Relaxed structures from a DFT study of cyclo[CCCCHCHCH] adsorbed on Si/Ti-terminated C54-TiSi2(131) (axes a < b < c)

They can include metastable forms and reference structures, such as a clean host or a free molecule. Learned potentials proposed many of the starting structures, and made any amorphous part.

A slab (C6H3Si48Ti24), relaxed in rev-vdW-DF2 with the first 36 atoms held:
81
Lattice="11.2998 0 0 -0.3276 9.7828 0 0 0 25" pbc="T T F"
Ti 2.534 0.134 6.02
Si -0.004 1.211 6
Si 8.731 2.317 6.04
Ti 6.192 3.394 6.02
Si 3.653 4.472 6
Si 1.088 5.578 6.04
Ti 9.849 6.655 6.02
Si 7.311 7.733 6
Si 4.746 8.839 6.04
Si 6.667 0.95 6.575
Si 4.103 2.057 6.615
Ti 1.564 3.134 6.596
Si 10.325 4.211 6.575
Si 7.76 5.317 6.615
Ti 5.221 6.395 6.596
Si 2.682 7.472 6.575
Si 0.117 8.578 6.615
Ti 8.879 9.656 6.596
Si 4.083 0.167 8.302
Si 1.518 1.274 8.342
Ti 10.279 2.351 8.322
Si 7.74 3.428 8.302
Si 5.175 4.535 8.342
Ti 2.636 5.612 8.322
Si 0.098 6.689 8.302
Si 8.832 7.796 8.342
Ti 6.294 8.873 8.322
Si 8.189 1.013 8.918
Ti 5.651 2.09 8.898
Si 3.112 3.168 8.878
Si 0.547 4.274 8.918
Ti 9.308 5.351 8.898
Si 6.769 6.428 8.878
Si 4.204 7.535 8.918
Ti 1.666 8.612 8.898
Si 10.427 9.69 8.878
Si 0.5 2.397 10.621
Si 4.185 5.643 10.62
Si 1.661 6.732 10.603
Si 7.814 8.92 10.591
Si 5.596 0.275 10.701
Ti 3.041 1.335 10.686
Si 9.239 3.525 10.699
Ti 6.702 4.584 10.672
Ti 10.361 7.844 10.683
Si 7.222 2.149 11.193
Ti 2.097 4.285 11.197
Si 10.893 5.398 11.16
Ti 5.744 7.57 11.215
Si 3.254 8.677 11.177
Si 0.941 0.01 11.303
Ti 9.728 1.027 11.299
Si 4.616 3.252 11.28
Si 8.245 6.524 11.253
Si 0.809 7.704 12.681
Ti 7.149 0.269 12.894
Ti 10.772 3.618 12.894
Si 8.311 4.589 12.941
Ti 3.164 6.794 12.879
Si 4.67 1.271 12.959
Si 2.001 2.502 13.015
Si 5.652 5.724 12.969
Si 9.23 8.906 12.958
Si -0.037 1.266 13.444
Si 8.656 2.201 13.523
Ti 6.188 3.266 13.464
Si 3.619 4.311 13.496
Ti 9.91 6.542 13.511
Si 7.218 7.574 13.503
Si 4.747 8.649 13.528
Ti 2.208 9.749 13.506
Si 1.18 5.305 13.578
C 10.518 8.531 14.462
C 0.006 9.719 14.681
C 10.686 7.373 15.248
C 1.036 9.653 15.658
H 1.936 0.776 15.913
C 0.349 7.385 16.273
C 1.18 8.492 16.451
H 0.507 6.495 16.887
H 1.965 8.465 17.211

A slab (C6H3Si48Ti24), relaxed in rev-vdW-DF2 with the first 36 atoms held:
81
Lattice="11.2998 0 0 -0.3276 9.7828 0 0 0 25" pbc="T T F"
Ti 2.534 0.134 6.02
Si -0.004 1.211 6
Si 8.731 2.317 6.04
Ti 6.192 3.394 6.02
Si 3.653 4.472 6
Si 1.088 5.578 6.04
Ti 9.849 6.655 6.02
Si 7.311 7.733 6
Si 4.746 8.839 6.04
Si 6.667 0.95 6.575
Si 4.103 2.057 6.615
Ti 1.564 3.134 6.596
Si 10.325 4.211 6.575
Si 7.76 5.317 6.615
Ti 5.221 6.395 6.596
Si 2.682 7.472 6.575
Si 0.117 8.578 6.615
Ti 8.879 9.656 6.596
Si 4.083 0.167 8.302
Si 1.518 1.274 8.342
Ti 10.279 2.351 8.322
Si 7.74 3.428 8.302
Si 5.175 4.535 8.342
Ti 2.636 5.612 8.322
Si 0.098 6.689 8.302
Si 8.832 7.796 8.342
Ti 6.294 8.873 8.322
Si 8.189 1.013 8.918
Ti 5.651 2.09 8.898
Si 3.112 3.168 8.878
Si 0.547 4.274 8.918
Ti 9.308 5.351 8.898
Si 6.769 6.428 8.878
Si 4.204 7.535 8.918
Ti 1.666 8.612 8.898
Si 10.427 9.69 8.878
Si 0.502 2.396 10.621
Si 4.176 5.639 10.609
Si 1.647 6.735 10.613
Si 7.804 8.918 10.601
Si 5.591 0.277 10.699
Ti 3.052 1.341 10.664
Si 9.247 3.517 10.694
Ti 6.7 4.587 10.673
Ti 10.341 7.859 10.726
Si 7.225 2.155 11.184
Ti 2.094 4.284 11.209
Si 10.88 5.398 11.168
Ti 5.737 7.564 11.2
Si 3.271 8.668 11.162
Si 0.963 0.005 11.292
Ti 9.733 1.017 11.289
Si 4.616 3.252 11.272
Si 8.255 6.515 11.286
Si 0.791 7.682 12.687
Ti 7.102 0.295 12.889
Si 4.649 1.287 12.946
Ti 10.781 3.598 12.899
Ti 3.164 6.782 12.87
Si 2.033 2.49 13.025
Si 8.323 4.592 12.966
Si 5.648 5.721 12.955
Si 9.11 8.952 13.077
Si 0.025 1.221 13.404
Si 8.667 2.178 13.507
Ti 6.196 3.266 13.456
Si 3.625 4.307 13.511
Ti 9.934 6.507 13.469
Si 7.158 7.591 13.501
Si 4.741 8.633 13.51
Ti 2.196 9.723 13.539
Si 1.182 5.295 13.585
C 10.205 8.708 14.624
C 0.03 9.616 14.62
C 1.204 9.371 15.368
C 10.213 7.688 15.597
H 9.32 7.05 15.746
C 1.147 8.343 16.334
C 0.01 7.547 16.478
H 2.029 8.116 16.94
H -0.011 6.754 17.229

A slab (C6H3Si48Ti24), relaxed in rev-vdW-DF2 with the first 36 atoms held:
81
Lattice="11.2998 0 0 -0.3276 9.7828 0 0 0 25" pbc="T T F"
Ti 2.534 0.134 6.02
Si -0.004 1.211 6
Si 8.731 2.317 6.04
Ti 6.192 3.394 6.02
Si 3.653 4.472 6
Si 1.088 5.578 6.04
Ti 9.849 6.655 6.02
Si 7.311 7.733 6
Si 4.746 8.839 6.04
Si 6.667 0.95 6.575
Si 4.103 2.057 6.615
Ti 1.564 3.134 6.596
Si 10.325 4.211 6.575
Si 7.76 5.317 6.615
Ti 5.221 6.395 6.596
Si 2.682 7.472 6.575
Si 0.117 8.578 6.615
Ti 8.879 9.656 6.596
Si 4.083 0.167 8.302
Si 1.518 1.274 8.342
Ti 10.279 2.351 8.322
Si 7.74 3.428 8.302
Si 5.175 4.535 8.342
Ti 2.636 5.612 8.322
Si 0.098 6.689 8.302
Si 8.832 7.796 8.342
Ti 6.294 8.873 8.322
Si 8.189 1.013 8.918
Ti 5.651 2.09 8.898
Si 3.112 3.168 8.878
Si 0.547 4.274 8.918
Ti 9.308 5.351 8.898
Si 6.769 6.428 8.878
Si 4.204 7.535 8.918
Ti 1.666 8.612 8.898
Si 10.427 9.69 8.878
Si 5.631 0.217 10.631
Si 0.499 2.396 10.597
Si 4.183 5.647 10.636
Si 7.83 8.891 10.593
Ti 3.06 1.344 10.71
Si 9.256 3.514 10.687
Ti 6.71 4.589 10.733
Si 1.592 6.798 10.684
Ti 10.355 7.857 10.675
Si 7.245 2.107 11.141
Si 0.958 0.001 11.248
Ti 9.746 1.022 11.155
Ti 2.065 4.313 11.205
Si 10.863 5.415 11.164
Si 3.236 8.692 11.174
Si 4.653 3.248 11.309
Si 8.248 6.54 11.316
Ti 5.745 7.555 11.284
Si 1.864 2.404 12.846
Ti 7.145 0.237 12.861
Ti 10.809 3.562 12.896
Si 8.377 4.55 12.925
Ti 3.13 6.858 12.853
Si 0.676 7.858 12.92
Si 4.67 1.263 12.973
Si 9.275 9.007 12.966
Si 8.837 2.055 13.417
Si 3.245 4.467 13.444
Ti 9.863 6.535 13.432
Ti 2.533 0.019 13.479
Si 11.198 1.038 13.503
Ti 6.373 3.095 13.535
Si 5.451 5.927 13.511
Si 7.338 7.519 13.54
Si 1.009 5.508 13.572
Si 4.744 8.637 13.571
C 4.459 3.659 14.598
C 4.693 2.244 14.689
C 5.503 4.621 14.902
C 5.859 1.845 15.437
H 6.067 0.782 15.591
C 6.66 4.169 15.604
C 6.775 2.804 15.933
H 7.453 4.87 15.871
H 7.664 2.454 16.463

A slab (C6H3Si48Ti24), relaxed in rev-vdW-DF2 with the first 36 atoms held:
81
Lattice="11.2998 0 0 -0.3276 9.7828 0 0 0 25" pbc="T T F"
Ti 2.534 0.134 6.02
Si -0.004 1.211 6
Si 8.731 2.317 6.04
Ti 6.192 3.394 6.02
Si 3.653 4.472 6
Si 1.088 5.578 6.04
Ti 9.849 6.655 6.02
Si 7.311 7.733 6
Si 4.746 8.839 6.04
Si 6.667 0.95 6.575
Si 4.103 2.057 6.615
Ti 1.564 3.134 6.596
Si 10.325 4.211 6.575
Si 7.76 5.317 6.615
Ti 5.221 6.395 6.596
Si 2.682 7.472 6.575
Si 0.117 8.578 6.615
Ti 8.879 9.656 6.596
Si 4.083 0.167 8.302
Si 1.518 1.274 8.342
Ti 10.279 2.351 8.322
Si 7.74 3.428 8.302
Si 5.175 4.535 8.342
Ti 2.636 5.612 8.322
Si 0.098 6.689 8.302
Si 8.832 7.796 8.342
Ti 6.294 8.873 8.322
Si 8.189 1.013 8.918
Ti 5.651 2.09 8.898
Si 3.112 3.168 8.878
Si 0.547 4.274 8.918
Ti 9.308 5.351 8.898
Si 6.769 6.428 8.878
Si 4.204 7.535 8.918
Ti 1.666 8.612 8.898
Si 10.427 9.69 8.878
Si 0.511 2.391 10.617
Si 4.173 5.65 10.649
Si 1.689 6.721 10.606
Ti 10.366 7.84 10.646
Si 7.838 8.923 10.587
Si 5.6 0.259 10.692
Ti 3.056 1.325 10.691
Si 9.24 3.532 10.698
Ti 6.696 4.603 10.69
Ti 5.779 7.561 11.145
Si 0.955 0.003 11.245
Si 7.212 2.162 11.179
Ti 2.087 4.282 11.217
Si 10.889 5.397 11.174
Si 3.243 8.644 11.193
Ti 9.725 1.052 11.258
Si 4.598 3.262 11.303
Si 8.278 6.522 11.266
Si 0.636 7.741 12.682
Si 9.184 8.897 12.823
Ti 7.171 0.295 12.887
Ti 10.78 3.557 12.882
Si 4.711 1.299 12.98
Si 1.917 2.469 12.993
Si 8.328 4.591 12.955
Si 5.588 5.765 12.966
Ti 3.093 6.845 13.041
Si 4.863 8.641 13.401
Si 11.056 1.131 13.524
Ti 6.191 3.301 13.454
Si 3.598 4.291 13.497
Si 1.079 5.365 13.539
Ti 9.877 6.542 13.456
Si 7.223 7.56 13.514
Ti 2.261 9.744 13.527
Si 8.665 2.213 13.559
C 0.711 8.472 14.433
C 0.706 0.054 14.768
C 1.996 7.882 14.774
C 1.646 0.783 15.564
C 2.829 8.636 15.653
H 1.455 1.831 15.805
C 2.841 0.181 16.008
H 3.787 8.224 15.983
H 3.556 0.775 16.581
